Relaxed crystal structures

ScPd2Al (Fm-3m), relaxed in PBE:
{"group": "Fm-3m", "cell": {"a": 6.387}, "sites": [["Sc", "4a", 0, 0, 0], ["Al", "4b", 0.5, 0.5, 0.5], ["Pd", "8c", 0.25, 0.25, 0.25]]}

Sc2IrPt3Ga2 (Pn-3m), relaxed in PBE:
{"group": "Pn-3m", "origin": 2, "cell": {"a": 6.376}, "sites": [["Sc", "4b", 0, 0, 0], ["Ga", "4c", 0.5, 0.5, 0.5], ["Ir", "2a", 0.25, 0.25, 0.25], ["Pt", "6d", 0.25, 0.75, 0.75]]}

ScPt2Zn (Fm-3m), relaxed in PBE:
{"group": "Fm-3m", "cell": {"a": 6.382}, "sites": [["Sc", "4a", 0, 0, 0], ["Zn", "4b", 0.5, 0.5, 0.5], ["Pt", "8c", 0.25, 0.25, 0.25]]}

Sc5Pt8Al3 (Pm-3m), relaxed in PBE:
{"group": "Pm-3m", "cell": {"a": 6.45}, "sites": [["Sc", "1a", 0, 0, 0], ["Sc", "3c", 0, 0.5, 0.5], ["Sc", "1b", 0.5, 0.5, 0.5], ["Al", "3d", 0.5, 0, 0], ["Pt", "8g", 0.2473, 0.2473, 0.2473]]}
